Relaxed structures: V3Bi on amorphous HfSiO4

The learned potential PET-MAD made the oxide and the electrode by melting and quenching. DFT then relaxed the atoms toward forces of 0.1 eV/Å.

A periodic stack of oxide and electrode (Bi16Hf19O76Si19V47), relaxed in r2SCAN:
177
Lattice="10.5 0 0 0 10.5 0 0 0 26.5491" pbc="T T T"
Si 6.389 6.912 0.025
Si 3.618 4.278 0.061
O 7.189 5.479 0.052
Si 6.779 3.906 0.185
O 3.152 8.538 0.311
Si 2.737 10.106 0.302
O 7.283 8.184 0.427
O 10.494 6.201 0.755
O 6.477 0.354 0.935
Si 3.624 7.097 0.931
Si 10.133 10.39 0.901
O 1.306 10.427 1.139
O 3.771 0.486 1.202
O 5.217 6.96 1.176
O 7.337 3.408 1.612
O 3.192 3.849 1.579
O 9.826 1.296 1.668
O 9.434 9.23 1.734
Si 5.208 0.576 1.977
O 0.2 3.484 2.115
Hf 7.489 9.207 2.095
O 2.858 6.863 2.308
Hf 0.226 5.437 2.54
Hf 8.772 2.768 2.723
Hf 1.091 1.546 2.834
O 5.213 1.847 2.947
O 5.41 9.723 2.937
Si 3.118 3.932 3.172
O 7.891 0.664 3.281
O 7.289 7.703 3.32
O 9.084 4.804 3.57
O 1.912 4.903 3.621
O 2.711 2.431 3.696
O 0.973 0.021 3.943
O 0.565 6.977 4.009
O 4.378 4.291 4.126
O 10.284 2.241 4.307
Hf 2.782 6.778 4.303
O 2.894 8.74 4.462
O 7.652 2.814 4.608
Si 7.536 1.142 4.778
O 4.724 7.067 4.759
Hf 4.609 2.18 4.873
Si 7.341 7.482 4.916
Hf 4.842 9.287 4.874
O 3.591 0.504 5.299
O 6.068 0.752 5.303
O 8.876 7.84 5.288
O 7.053 5.907 5.404
Si 10.334 7.239 5.438
Hf 8.62 4.504 5.519
O 6.514 8.621 5.691
Hf 1.794 9.984 5.65
O 8.71 0.766 5.819
Si 10.016 1.743 5.861
Hf 4.931 5.402 6.127
O 10.15 5.76 6.131
O 2.956 5.827 6.174
O 0.768 8.272 6.258
O 5.16 3.408 6.421
O 0.708 0.946 6.57
O 9.705 3.118 6.646
V 2.258 5.821 8.051
Bi 3.364 9.466 8.064
V 0.107 5.721 8.158
Bi 2.515 2.973 8.267
Bi 7.741 4.471 8.298
V 0.722 8.196 8.445
Bi 8.331 9.58 8.358
Bi 5.681 7.063 8.63
V 0.858 0.434 8.692
V 5.391 3.155 8.72
V 6.572 1.288 8.936
V 10.18 2.973 9.015
V 8.864 6.971 9.248
V 4.185 1.159 9.698
V 3.991 5.094 9.735
V 2.912 7.376 9.944
V 9.427 0.927 10.231
V 7.93 2.78 10.377
V 4.793 9.227 10.369
V 1.534 4.508 10.48
V 9.456 4.89 10.463
V 9.772 9.005 10.649
V 1.869 9.66 10.608
V 1.722 1.753 10.71
V 6.56 5.111 10.702
V 0.694 6.867 10.676
V 7.153 8.027 10.793
V 6.8 0.102 11.022
V 3.741 3.259 11.148
V 4.887 6.827 11.479
V 5.951 2.342 11.618
V 10.269 3.011 11.725
V 8.901 6.744 11.879
V 4.173 0.576 12.088
V 2.689 5.834 12.334
V 0.145 0.488 12.437
V 3.131 8.512 12.453
V 8.479 1.311 12.679
V 0.535 8.315 12.721
V 5.705 8.939 12.687
V 0.277 5.37 12.83
V 8.375 9.129 12.837
V 2.153 2.951 12.904
V 4.91 4.708 12.869
Bi 7.844 4.087 13.004
V 6.736 6.69 13.293
V 2.176 0.253 13.374
V 6.439 0.661 13.846
V 4.428 2.332 13.868
V 4.534 7.212 14.138
V 10.027 9.944 14.432
Bi 10.421 2.442 14.586
V 4.482 10.068 14.566
Bi 9.249 7.13 14.767
V 6.828 8.72 14.934
Bi 2.854 4.808 15.046
Bi 2.026 8.397 15.164
Bi 5.947 5.473 15.838
Bi 2.516 1.308 15.996
Bi 5.598 1.794 16.419
Bi 8.402 0.517 16.465
Bi 4.852 8.489 16.987
Bi 7.764 8.379 17.678
O 9.498 4.247 19.45
O 9.296 6.919 19.976
O 10.095 1.256 20.248
O 2.025 2.552 20.182
Si 8.698 5.391 20.26
O 7.108 5.272 20.379
Hf 0.162 3.108 20.597
O 7.705 0.528 21.211
O 3.945 4.048 21.185
O 6.149 2.649 21.506
Si 2.822 2.989 21.526
Si 9.895 7.034 21.509
Si 9.208 0.982 21.56
Hf 5.784 4.592 21.738
O 0.962 7.304 21.72
O 9.474 5.42 21.793
Si 6.507 1.209 22.075
O 9.255 2.596 22.126
O 5.298 0.174 22.235
O 1.457 3.761 22.224
O 9.039 8.075 22.386
O 9.848 0.089 22.708
O 3.168 1.901 22.702
O 4.643 5.921 22.891
O 6.551 7.689 22.871
O 1.961 9.767 23.004
O 7.035 4.536 23.322
Hf 1.973 7.728 23.355
Hf 3.779 0.126 23.492
O 7.241 1.558 23.563
Si 5.198 7.222 23.623
Si 7.945 8.11 23.591
O 3.977 8.339 23.577
Hf 8.384 3.369 23.869
Hf 1.253 3.777 24.232
Hf 0.485 0.026 24.281
O 1.429 5.936 24.271
O 0.39 2.023 24.401
O 7.654 9.505 24.351
O 8.51 7.056 24.687
O 0.601 8.314 24.718
O 9.878 4.502 24.752
O 5.106 0.379 24.999
O 5.593 7.06 25.187
Hf 6.947 0.538 25.329
O 2.438 0.119 25.361
Hf 10.26 6.493 25.368
O 2.717 3.523 25.533
O 7.481 2.829 25.696
O 9.695 10.494 25.924
O 5.175 3.844 26.507
O 3.286 5.868 26.463

A periodic stack of oxide and electrode (Bi16Hf19O76Si19V47), relaxed in r2SCAN:
177
Lattice="10.5 0 0 0 10.5 0 0 0 26.4171" pbc="T T T"
Hf 6.057 3.166 0.006
Si 2.241 7.305 0.095
O 6.147 6.591 0.208
O 4.359 10.382 0.154
O 9.42 8.33 0.291
O 9.605 0.777 0.546
O 6.711 9.142 0.46
Si 5.843 10.49 0.772
O 4.54 4.575 0.921
O 2.187 8.719 0.89
Hf 2.736 0.35 1.275
Si 6.247 7.784 1.313
O 9.572 6.098 1.467
O 2.519 6.31 1.477
O 0.838 3.863 1.636
O 3.333 2.167 1.673
O 6.897 3.797 1.749
Hf 2.74 4.071 1.929
O 4.793 8.05 1.923
Si 9.881 0.882 2.162
O 5.884 0.396 2.305
O 7.423 7.56 2.36
O 1.005 0.669 2.537
Hf 9.693 4.262 2.607
Hf 9.261 8.102 2.646
O 9.375 2.292 2.739
O 9.161 10.041 2.714
Hf 2.945 7.797 2.814
O 3.232 9.874 3.088
Si 6.443 4.289 3.229
O 5.651 5.717 3.307
O 0.938 8.022 3.372
O 2.832 4.176 3.852
O 5.67 3.154 4.05
O 7.89 4.589 4.012
O 0.038 5.108 4.137
Hf 5.377 10.137 4.102
O 3.681 6.958 4.424
Hf 2.024 0.466 4.482
O 5.838 8.288 4.525
Si 5.302 6.76 4.567
O 9.292 8.011 4.628
Si 0.372 8.21 4.944
O 1.571 2.237 5.049
O 3.922 0.651 5.15
O 6.517 0.644 5.232
Si 2.483 3.567 5.336
O 0.953 9.632 5.446
Si 0.344 5.469 5.708
Hf 5.489 2.255 5.803
O 6.008 6.07 5.852
O 0.862 7.007 5.884
Hf 7.622 4.951 5.999
O 3.792 3.229 6.185
O 1.559 4.559 6.223
O 9.481 5.265 6.544
O 6.943 3.32 6.65
Bi 5.967 1.335 9.081
Bi 3.874 9.511 9.127
Bi 6.651 7.936 9.24
Bi 9.479 6.769 9.572
Bi 3.347 3.015 9.682
Bi 0.722 9.712 9.844
Bi 2.856 6.687 9.891
Bi 7.336 4.309 10.359
Bi 9.028 1.083 11.075
V 4.036 0.706 11.345
V 6.426 10.047 11.259
V 4.687 5.165 11.438
Bi 0.989 4.466 11.493
V 8.598 8.657 11.524
V 6.876 6.852 11.846
V 0.522 7.547 11.837
V 4.829 8.16 11.793
V 1.48 1.539 11.883
V 6.341 1.969 11.966
V 2.633 9.218 11.97
V 9.008 5.82 12.342
V 3.805 2.701 12.5
V 2.789 6.805 12.702
V 0.108 9.784 12.733
V 9.062 3.379 12.758
V 6.255 4.195 12.973
V 5.011 10.478 13.388
V 7.822 0.218 13.541
V 2.366 0.606 13.747
V 3.368 4.572 13.765
V 5.178 6.303 13.768
V 9.206 7.839 13.807
V 1.35 3.104 13.939
V 6.702 8.389 13.903
V 10.129 1.357 14.004
V 0.559 5.828 13.959
V 3.972 8.554 14.323
V 1.273 8.509 14.374
V 5.095 2.154 14.514
V 7.767 5.641 14.541
V 7.532 2.708 14.604
V 9.765 3.808 15.126
V 2.985 6.544 15.203
V 9.106 9.747 15.285
V 6.446 10.027 15.536
V 5.449 4.404 15.603
V 0.989 1.454 15.939
V 3.297 2.971 15.943
V 1.596 4.513 15.976
V 9.962 6.716 15.999
V 5.773 7.001 16.061
Bi 3.756 0.132 16.322
V 8.839 1.599 16.392
V 7.934 7.489 16.416
V 6.297 2.028 16.746
V 7.855 4.352 16.656
Bi 0.397 9.31 17.328
Bi 3.63 5.532 17.676
Bi 10.454 3.446 17.914
Bi 7.667 10.101 18.051
V 5.894 4.032 18.274
V 7.793 2.783 18.658
Bi 7.976 5.737 19.08
O 2.428 2.291 19.932
O 4.961 3.372 19.975
O 4.567 0.712 20.136
O 3.548 8.617 20.106
Si 3.962 2.169 20.39
O 7.662 2.203 20.509
O 2.326 6.176 20.928
Si 3.508 7.281 20.958
O 5.012 6.658 21.114
Hf 6.465 3.562 21.317
O 10.192 1.934 21.359
Hf 3.978 9.967 21.561
Hf 1.542 2.019 21.687
O 8.457 9.959 21.871
O 1.985 0.022 22.1
Hf 8.536 1.366 22.13
O 3.814 2.182 22.076
O 5.893 9.575 22.247
O 7.008 5.336 22.34
Si 1.646 5.551 22.276
O 1.821 3.957 22.35
O 4.785 4.525 22.467
Si 5.519 5.991 22.505
O 0.164 6.097 22.493
O 3.266 8.036 22.457
Si 7.384 9.113 22.73
O 6.572 1.982 22.777
O 7.859 7.606 22.849
Hf 8.851 5.898 23.22
O 8.932 3.805 23.28
O 2.663 5.862 23.565
O 5.084 6.954 23.739
O 3.981 10.382 23.707
O 1.781 1.931 23.827
Hf 3.614 3.56 23.8
Si 3.452 7.275 23.967
Hf 5.716 0.696 24.122
Hf 1.918 10.252 24.143
O 8.857 1.404 24.235
O 7.327 9.776 24.271
O 0.029 9.755 24.458
Si 8.989 2.972 24.68
O 2.501 8.35 24.784
O 4.754 2.278 24.863
O 5.265 4.658 25.037
O 8.991 6.15 25.146
Si 1.401 2.491 25.354
O 10.422 3.103 25.429
O 7.783 3.457 25.615
O 2.484 3.656 25.557
Hf 8.994 10.049 25.589
O 3.63 6.652 25.726
O 0.866 6.684 25.942
O 1.71 0.989 25.995
O 6.561 1.1 26.186
Si 4.884 5.694 26.219
Si 9.813 6.754 26.397

A periodic stack of oxide and electrode (Bi16Hf19O76Si19V47), relaxed in r2SCAN:
177
Lattice="10.5 0 0 0 10.5 0 0 0 27.2211" pbc="T T T"
Si 9.087 8.037 0.142
O 2.102 2.635 0.222
O 8.654 9.617 0.263
O 5.914 7.166 0.444
O 4.581 1.116 0.63
O 1.577 10.309 0.644
Hf 7.805 3.519 0.707
Hf 0.411 3.917 0.952
O 7.516 1.436 1.21
O 2.963 7.251 1.343
O 8.771 7.325 1.547
Si 7.886 10.344 1.458
Hf 2.475 1.242 1.613
Hf 4.93 8.254 1.716
O 9.069 4.458 1.936
O 6.364 9.828 1.855
O 0.788 5.86 2.102
O 6.278 3.484 2.314
Hf 5.671 1.516 2.359
O 0.8 2.39 2.367
O 3.639 9.773 2.479
Si 1.974 6.864 2.6
O 3.835 2.232 2.815
O 8.807 10.252 2.793
Hf 9.343 6.18 3.034
O 1.442 8.376 3.049
O 5.014 7.268 3.433
Si 2.516 9.488 3.64
O 2.031 0.56 3.736
O 7.52 5.946 3.851
O 2.596 6.201 3.939
Hf 5.826 4.752 4.089
O 5.563 0.91 4.246
Hf 0.289 1.724 4.226
O 9.222 7.921 4.197
Si 9.052 9.55 4.253
O 8.985 2.378 4.491
O 10.347 5.266 4.719
Hf 3.617 2.036 4.887
O 3.987 3.995 4.894
O 10.264 10.392 4.872
O 3.104 9.028 5.033
O 6.696 3.452 5.131
O 7.672 9.506 5.127
O 1.678 2.768 5.263
Hf 4.195 7.377 5.4
Hf 7.386 7.369 5.415
Hf 1.998 4.96 5.521
O 5.801 6.078 5.634
Si 8.011 2.738 5.741
Hf 6.027 0.146 6.072
O 5.676 8.577 6.185
Si 9.712 5.183 6.287
O 4.348 1.143 6.458
O 7.49 1.429 6.521
O 3.095 6.2 6.505
O 8.705 6.446 6.532
O 8.85 3.83 6.602
O 0.642 5.089 7.019
Bi 9.234 8.982 9.623
Bi 7.155 2.766 9.73
Bi 10.109 1.731 9.808
Bi 6.111 10.384 9.86
Bi 2.219 8.344 10.029
Bi 0.97 4.696 10.333
Bi 8.522 5.909 10.541
Bi 4.232 4.533 10.563
Bi 2.71 1.207 10.972
V 8.523 0.247 11.768
V 0.288 7.376 11.848
V 0.424 9.949 11.799
Bi 5.225 7.683 12.061
V 8.719 3.292 12.158
V 6.641 4.565 12.203
V 6.579 1.697 12.35
V 2.481 6.381 12.307
V 4.867 10.452 12.326
V 8.715 8.175 12.481
V 0.194 1.987 12.695
V 4.665 2.537 12.768
V 2.439 3.582 12.78
V 2.53 9.025 12.848
V 0.368 4.918 13.135
V 4.553 5.109 13.349
V 8.774 5.801 13.537
V 7.186 9.452 13.704
V 2.564 1.048 13.926
V 8.374 1.325 13.963
V 10.107 9.759 13.958
V 6.574 6.497 14.196
V 0.862 7.498 14.226
V 6.665 3.67 14.437
V 3.704 7.435 14.514
V 4.717 9.546 14.614
V 9.288 3.562 14.66
V 2.397 5.418 14.676
V 5.831 1.15 14.875
V 1.229 3.27 14.966
V 3.818 3.128 15.103
V 8.757 7.701 15.28
V 10.473 1.203 15.385
V 2.178 9.54 15.361
V 4.827 5.672 15.937
V 10.409 5.696 15.883
V 8.333 10.139 15.87
V 6.545 7.873 16.104
V 7.805 5.189 16.246
V 7.994 2.228 16.321
V 3.904 0.839 16.459
V 2.014 7.273 16.584
V 0.028 8.911 16.582
V 1.887 1.495 16.751
V 4.31 8.328 16.823
V 10.094 3.39 16.971
Bi 5.653 3.282 17.283
Bi 2.31 4.525 17.326
Bi 6.21 10.467 17.618
V 8.939 6.838 17.917
Bi 9.83 0.764 18.145
V 8.292 8.628 18.133
Bi 2.348 9.608 18.316
Bi 6.102 6.456 18.486
O 0.635 4.046 19.921
O 9.121 6.095 20.018
O 8.577 3.478 20.225
O 7.802 8.986 20.206
O 3.111 2.737 20.432
Si 9.699 4.622 20.459
O 5.545 0.076 20.857
Si 1.882 3.671 20.942
O 7.998 1.03 21.034
O 6.126 2.944 20.962
Si 7.108 10.179 21.099
Si 7.693 2.61 21.253
Hf 7.889 7.278 21.337
Hf 4.647 1.816 21.388
O 2.415 5.105 21.504
O 9.897 4.714 22.04
O 1.23 2.849 22.202
O 2.211 7.659 22.319
O 6.309 6.627 22.352
O 7.299 9.391 22.553
O 8.036 2.959 22.799
Si 2.37 6.114 22.763
O 9.215 7.053 22.793
O 2.263 0.597 22.996
O 3.704 2.737 23.111
O 5.75 1.31 23.2
Si 2.147 2.177 23.334
Si 9.915 5.675 23.316
Hf 2.657 9.2 23.444
O 3.86 5.964 23.496
Si 5.491 6.023 23.616
O 4.57 9.008 23.596
O 1.018 5.797 23.698
O 6.097 4.455 23.751
Hf 6.083 10.063 24.032
Si 7.656 3.815 24.111
O 8.844 4.91 24.355
Hf 5.062 2.669 24.707
O 1.687 2.638 24.809
O 5.932 6.683 25.034
O 2.045 8.782 25.173
O 4.265 0.881 25.322
O 7.071 2.826 25.279
O 3.842 3.777 25.782
O 6.288 10.151 26.032
Si 2.271 3.523 26.067
O 8.142 7.374 26.214
Si 6.76 6.539 26.45
Si 4.815 0.045 26.62
O 1.347 4.746 26.562
O 7.083 5.007 26.856
O 0.148 7.894 27.047
O 9.541 3.07 27.124
Hf 1.979 8.592 27.11
O 4.071 9.187 27.087
